Relaxed structures: La(111) on YOF(0001) (rhombohedral oxyfluoride structure)

The metal film is strained to fit the substrate, and the learned potential PET-MAD placed it. DFT then relaxed the substrate's upper half and the film's two nearest planes, with the rest of the film rigid.

The strained film alone (28 La atoms), relaxed in r2SCAN+rVV10:
28
Lattice="-1.893 9.8363 0 -7.572 -6.5575 0 0 0 33.8195" pbc="T T F"
La -7.409 -4.584 19.23
La -2.111 -1.347 19.216
La -3.819 2.192 19.297
La -5.739 5.297 19.328
La -5.69 -1.265 19.495
La -7.645 2.015 19.518
La -1.941 5.297 19.569
La -4.16 1.098 22.187
La -0.669 2.576 22.21
La -3.007 8.615 22.213
La -4.595 -2.716 22.343
La -7.648 -0.237 22.337
La -7.013 3.65 22.311
La -3.738 4.874 22.328
La -6.031 -4.367 25.271
La -5.49 -0.62 25.271
La -1.974 0.785 25.271
La -8.464 1.722 25.271
La -4.949 3.127 25.271
La -1.433 4.532 25.271
La -4.408 6.874 25.271
La -7.383 -6.085 28.291
La -6.842 -2.337 28.291
La -3.326 -0.932 28.291
La -6.301 1.41 28.291
La -2.786 2.815 28.291
La -5.76 5.157 28.291
La -2.245 6.562 28.291

The substrate's slab alone (28 F, 28 O and 28 Y atoms), relaxed in r2SCAN+rVV10:
84
Lattice="-1.893 9.8363 0 -7.572 -6.5575 0 0 0 33.8195" pbc="T T F"
F -5.68 -3.28 5.5
F -7.573 -0.001 5.5
F -3.787 -0.001 5.5
F -0.001 -0.001 5.5
F -5.68 3.277 5.5
F -1.894 3.277 5.5
F -3.787 6.556 5.5
Y -7.572 -2.187 6.562
Y -3.787 -2.187 6.562
Y -5.679 1.092 6.562
Y -1.893 1.092 6.562
Y -7.572 4.37 6.562
Y -3.787 4.37 6.562
Y -1.893 7.649 6.562
O -7.573 -4.373 7.126
O -5.68 -1.094 7.126
O -1.894 -1.094 7.126
O -7.573 2.185 7.126
O -3.787 2.185 7.126
O -5.68 5.463 7.126
O -1.894 5.463 7.126
O -7.572 -2.187 8.813
O -3.786 -2.187 8.813
O -5.679 1.092 8.813
O -1.893 1.092 8.813
O -7.572 4.371 8.813
O -3.786 4.371 8.813
O -1.893 7.65 8.813
Y -7.572 -4.372 9.375
Y -5.679 -1.094 9.375
Y -1.893 -1.094 9.375
Y -7.572 2.185 9.375
Y -3.786 2.185 9.375
Y -5.679 5.464 9.375
Y -1.893 5.464 9.375
F -5.679 -3.279 10.426
F -7.572 0 10.426
F -3.786 0 10.426
F 0 0 10.426
F -5.679 3.279 10.426
F -1.893 3.279 10.426
F -3.786 6.557 10.426
F -7.572 -4.372 11.783
F -5.679 -1.093 11.783
F -1.893 -1.093 11.783
F -7.572 2.186 11.783
F -3.786 2.186 11.783
F -5.679 5.465 11.783
F -1.893 5.465 11.783
Y -5.679 -3.28 12.832
Y -7.572 -0.001 12.832
Y -3.786 -0.001 12.832
Y 0 -0.001 12.832
Y -5.679 3.278 12.832
Y -1.893 3.278 12.832
Y -3.786 6.557 12.832
O -7.572 -2.187 13.394
O -3.787 -2.187 13.394
O -5.68 1.092 13.394
O -1.893 1.092 13.394
O -7.572 4.371 13.394
O -3.787 4.371 13.394
O -1.893 7.65 13.394
O -5.68 -3.28 15.077
O -7.573 -0.001 15.077
O -3.787 -0.001 15.077
O -0.001 -0.001 15.077
O -5.68 3.278 15.077
O -1.894 3.278 15.077
O -3.787 6.556 15.077
Y -7.573 -2.187 15.643
Y -3.787 -2.187 15.643
Y -5.68 1.092 15.643
Y -1.894 1.092 15.643
Y -7.573 4.371 15.643
Y -3.787 4.371 15.643
Y -1.894 7.649 15.643
F -7.573 -4.373 16.704
F -5.68 -1.094 16.704
F -1.894 -1.094 16.704
F -7.573 2.185 16.704
F -3.787 2.185 16.704
F -5.68 5.464 16.704
F -1.894 5.464 16.704

The strained film alone (28 La atoms), relaxed in r2SCAN+rVV10:
28
Lattice="-1.893 9.8363 0 -7.572 -6.5575 0 0 0 33.8195" pbc="T T F"
La -7.375 -5.807 19.121
La -6.834 -2.06 19.121
La -3.319 -0.655 19.121
La -6.294 1.687 19.121
La -2.778 3.092 19.121
La -5.753 5.434 19.121
La -2.237 6.839 19.121
La -4.67 -2.356 22.003
La -1.154 -0.951 22.003
La -7.644 -0.014 22.003
La -4.129 1.391 22.003
La -0.613 2.796 22.003
La -7.104 3.733 22.003
La -3.588 5.138 22.003
La -6.017 -4.075 25.043
La -5.476 -0.328 25.043
La -1.961 1.077 25.043
La -8.451 2.014 25.043
La -4.935 3.419 25.043
La -1.42 4.825 25.043
La -4.394 7.167 25.043
La -7.369 -5.792 28.062
La -6.828 -2.045 28.062
La -3.313 -0.64 28.062
La -6.287 1.702 28.062
La -2.772 3.107 28.062
La -5.747 5.449 28.062
La -2.231 6.854 28.062
